Relaxed structures: W4AlSe8

In W4AlSe8, one Se atom in 16 (4-fold site) was replaced by Cl or Br. All runs used one cell of 26 atoms, in which the atoms and the lattice relaxed.

Cl substituting for Se (4-fold site) in W4AlSe8 (F-43m), 1 in 16, relaxed in r2SCAN:
26
Lattice="0.0039 5.1 -5.1 0 5.139 5.139 10.2393 0.0038 -0.0038" pbc="T T T"
W 4.109 4.078 -4.078
W 6.123 6.051 -4.095
Se 1.385 3.712 -3.712
Se 6.523 3.662 -3.662
Se 3.727 6.48 -3.671
Se 1.401 1.373 -1.373
Se 6.533 1.389 -1.389
Se 3.741 3.698 -1.363
Se 8.852 3.731 -1.411
Se 6.517 6.526 -1.387
Se 1.393 6.486 -1.347
Se 3.727 8.81 -1.341
W 4.122 0.979 -0.979
W 1.022 4.073 -0.995
W 9.222 6.141 -1.002
W 6.123 9.234 -0.912
Al 10.212 0.007 -0.007
Al 5.053 5.186 -0.047
W 9.34 4.158 0.981
W 1.022 6.134 1.065
Cl 6.398 3.851 1.288
Se 8.833 1.433 1.381
Se 1.481 3.721 1.417
Se 3.741 6.502 1.441
Se 8.852 6.55 1.408
Se 8.833 3.758 3.706

Cl substituting for Se (4-fold site) in W4AlSe8 (F-43m), 1 in 16, relaxed in PBEsol:
26
Lattice="0.0061 5.0426 -5.0426 0 5.0753 5.0753 10.1198 0.006 -0.006" pbc="T T T"
W 4.052 4.024 -4.024
W 6.071 6.016 -4.042
Se 1.389 3.655 -3.655
Se 6.468 3.626 -3.626
Se 3.671 6.424 -3.62
Se 1.398 1.371 -1.371
Se 6.469 1.396 -1.396
Se 3.685 3.64 -1.362
Se 8.733 3.67 -1.412
Se 1.398 6.431 -1.356
Se 6.463 6.46 -1.385
Se 3.671 8.695 -1.348
W 4.061 0.986 -0.986
W 1.018 4.022 -0.994
W 9.109 6.079 -1.004
W 6.071 9.118 -0.941
Al 10.096 0.008 -0.008
Al 5.004 5.12 -0.044
W 9.189 4.089 0.986
W 1.018 6.069 1.053
Cl 6.362 3.764 1.311
Se 8.716 1.427 1.377
Se 1.452 3.657 1.418
Se 3.685 6.437 1.436
Se 8.733 6.487 1.405
Se 8.716 3.698 3.648

Cl substituting for Se (4-fold site) in W4AlSe8 (F-43m), 1 in 16, relaxed in HSE06:
26
Lattice="-0.002 5.0696 -5.0696 0 5.12 5.12 10.1915 -0.0021 0.0021" pbc="T T T"
W 4.09 4.053 -4.053
W 6.085 6.026 -4.059
Se 1.383 3.681 -3.681
Se 6.495 3.644 -3.644
Se 3.696 6.444 -3.639
Se 1.402 1.367 -1.367
Se 6.504 1.376 -1.376
Se 3.714 3.667 -1.357
Se 8.809 3.708 -1.402
Se 6.488 6.497 -1.377
Se 1.377 6.446 -1.326
Se 3.696 8.759 -1.324
W 4.102 0.969 -0.969
W 1.018 4.039 -0.985
W 9.165 6.11 -0.99
W 6.085 9.179 -0.906
Al 10.163 -0.002 0.002
Al 5.019 5.16 -0.04
W 9.295 4.133 0.987
W 1.018 6.105 1.081
Cl 6.376 3.825 1.295
Se 8.788 1.431 1.387
Se 1.479 3.702 1.418
Se 8.809 6.522 1.412
Se 3.714 6.477 1.453
Se 8.788 3.733 3.689

Br substituting for Se (4-fold site) in W4AlSe8 (F-43m), 1 in 16, relaxed in r2SCAN:
26
Lattice="-0.009 5.1196 -5.1196 0 5.1425 5.1425 10.2612 -0.009 0.009" pbc="T T T"
Al 10.239 5.106 -5.106
W 4.106 4.089 -4.089
W 6.125 6.061 -4.105
Se 1.377 3.723 -3.723
Se 6.518 3.668 -3.668
Se 3.723 6.492 -3.688
Se 1.401 1.375 -1.375
Se 6.539 1.382 -1.382
Se 3.727 3.702 -1.379
Se 8.868 3.733 -1.405
Se 1.39 6.497 -1.355
Se 6.528 6.539 -1.396
Se 3.723 8.831 -1.35
W 4.128 0.977 -0.977
W 1.015 4.083 -0.999
W 9.241 6.144 -1.001
W 6.125 9.248 -0.918
Al 4.995 5.253 -0.11
W 9.358 4.149 0.993
W 1.015 6.141 1.059
Br 6.447 3.824 1.319
Se 8.867 1.408 1.398
Se 1.482 3.73 1.413
Se 3.727 6.522 1.441
Se 8.868 6.548 1.41
Se 8.867 3.745 3.734

Br substituting for Se (4-fold site) in W4AlSe8 (F-43m), 1 in 16, relaxed in PBEsol:
26
Lattice="-0.0055 5.0629 -5.0629 0 5.0814 5.0814 10.1419 -0.0055 0.0055" pbc="T T T"
Al 10.125 5.053 -5.053
W 6.076 6.021 -4.054
W 4.049 4.035 -4.035
Se 1.38 3.667 -3.667
Se 6.463 3.626 -3.626
Se 3.672 6.436 -3.638
Se 1.398 1.374 -1.374
Se 6.478 1.389 -1.389
Se 3.67 3.642 -1.38
Se 8.751 3.673 -1.404
Se 1.397 6.443 -1.362
Se 6.478 6.477 -1.396
Se 3.672 8.719 -1.355
W 4.068 0.984 -0.984
W 1.013 4.031 -1
W 9.13 6.082 -1.001
W 6.076 9.136 -0.94
Al 4.937 5.196 -0.115
W 9.212 4.083 0.999
W 1.013 6.081 1.05
Br 6.397 3.754 1.328
Se 8.751 1.405 1.395
Se 1.459 3.669 1.412
Se 3.67 6.462 1.439
Se 8.751 6.485 1.409
Se 8.751 3.687 3.676

Br substituting for Se (4-fold site) in W4AlSe8 (F-43m), 1 in 16, relaxed in HSE06:
26
Lattice="-0.0152 5.0877 -5.0877 0 5.1254 5.1254 10.21 -0.0153 0.0153" pbc="T T T"
Al 10.179 5.065 -5.065
W 4.085 4.064 -4.064
W 6.086 6.038 -4.067
Se 1.374 3.69 -3.69
Se 6.489 3.651 -3.651
Se 3.691 6.456 -3.654
Se 1.402 1.368 -1.368
Se 6.512 1.369 -1.369
Se 3.7 3.671 -1.372
Se 8.82 3.709 -1.395
Se 6.496 6.509 -1.384
Se 1.373 6.455 -1.33
Se 3.691 8.779 -1.331
W 4.11 0.965 -0.965
W 1.009 4.046 -0.989
W 9.179 6.11 -0.985
W 6.086 9.192 -0.913
Al 4.958 5.228 -0.102
W 9.306 4.124 1.002
W 1.009 6.114 1.079
Br 6.424 3.797 1.329
Se 8.819 1.407 1.405
Se 1.477 3.711 1.414
Se 8.82 6.52 1.417
Se 3.7 6.498 1.455
Se 8.819 3.72 3.719
